Relaxed surfaces of Cd2STe (P-4m2)

Miller indices refer to the conventional cell with roughly a = 4.4 Å, c = 6.1 Å. A slab's termination, or an adsorbate's site, needn't be the most stable one. Unless it was free, the lattice is the bulk crystal's, which may come from another functional.

A (112) slab (14 Cd, 7 S and 7 Te atoms), relaxed in r2SCAN+rVV10:
28
Lattice="6.2054 0 0 0 8.7268 0 0 0 27.7361" pbc="T T F"
Te 3.207 2.23 6.944
S 3.111 6.34 7.356
Cd 2.149 8.568 7.794
Cd 1.753 4.345 7.951
Cd 4.464 2.247 9.449
Cd 4.646 6.315 9.359
Te 6.126 8.694 9.449
S 6.109 4.233 9.609
S 3.017 2.069 11.607
Cd 1.517 4.153 11.641
Te 3.051 6.49 11.696
Cd 1.415 0.035 11.809
Cd 4.536 1.934 13.673
Te 6.078 4.265 13.868
S 6.106 8.629 13.868
Cd 4.536 6.596 14.063
Cd 1.415 8.495 15.927
Te 3.051 2.04 16.04
Cd 1.517 4.378 16.095
S 3.017 6.462 16.129
S 6.109 4.297 18.127
Cd 4.464 6.283 18.287
Te 6.126 8.564 18.287
Cd 4.646 2.216 18.377
Cd 1.753 4.185 19.785
Cd 2.149 8.69 19.942
S 3.111 2.191 20.38
Te 3.207 6.3 20.792

A (100) slab (8 Cd, 4 S and 4 Te atoms), relaxed in r2SCAN+rVV10 with the first 8 atoms held:
16
Lattice="4.3879 0 0 0 6.136 0 0 0 29.7377" pbc="T T F"
S 0 0 11.578
Cd 2.194 1.347 11.578
Te 2.194 3.068 13.772
Cd 0 4.789 13.772
S 0 0 15.966
Cd 2.194 1.347 15.966
Te 2.194 3.068 18.16
Cd 0 4.789 18.16
S 0 5.954 7.167
Cd 2.194 0.903 7.57
Te 2.194 3.035 9.337
Cd 0 4.764 9.403
S 0 0.09 20.262
Cd 2.194 1.47 20.512
Cd 0 4.302 21.845
Te 2.194 2.987 22.856

A (110) slab (10 Cd, 5 S and 5 Te atoms), relaxed in r2SCAN+rVV10:
20
Lattice="6.136 0 0 0 6.2054 0 0 0 29.8936" pbc="T T F"
Te 3.302 0.251 8.461
Cd 1.594 4.463 8.587
S 5.961 2.953 8.945
Cd 1.41 1.419 10.28
Cd 4.721 4.789 10.288
Te 3.042 3.135 11.816
S 0.022 6.194 11.885
Cd 4.801 1.596 13.355
Cd 1.361 4.649 13.438
Te 3.068 0.061 14.947
S 0 3.102 14.947
Cd 1.335 1.596 16.539
Cd 4.775 4.649 16.455
S 6.114 6.194 18.008
Te 3.094 3.135 18.077
Cd 4.726 1.419 19.614
Cd 1.415 4.789 19.605
S 0.175 2.953 20.948
Cd 4.542 4.463 21.307
Te 2.834 0.251 21.432

A (001) slab (12 Cd, 6 S and 6 Te atoms), relaxed in r2SCAN+rVV10 with the first 14 atoms held:
24
Lattice="6.2054 0 0 0 6.2054 0 0 0 32.788" pbc="T T F"
Te 3.103 0 11.605
Te 0 3.103 11.605
Cd 4.654 1.551 13.326
Cd 1.551 4.654 13.326
S 0 0 14.673
S 3.103 3.103 14.673
Cd 1.551 1.551 16.019
Cd 4.654 4.654 16.019
Te 3.103 0 17.741
Te 0 3.103 17.741
Cd 4.654 1.551 19.462
Cd 1.551 4.654 19.462
S 0 0 20.809
S 3.103 3.103 20.809
Cd 4.654 1.551 8.353
S 3.002 3.203 8.466
S 0.101 6.105 8.466
Cd 1.551 1.551 9.856
Cd 4.654 4.654 9.856
Cd 1.551 1.551 22.174
Cd 4.654 4.654 22.174
Te 3.395 0.293 23.935
Te 5.913 2.81 23.935
Cd 1.551 4.654 24.074
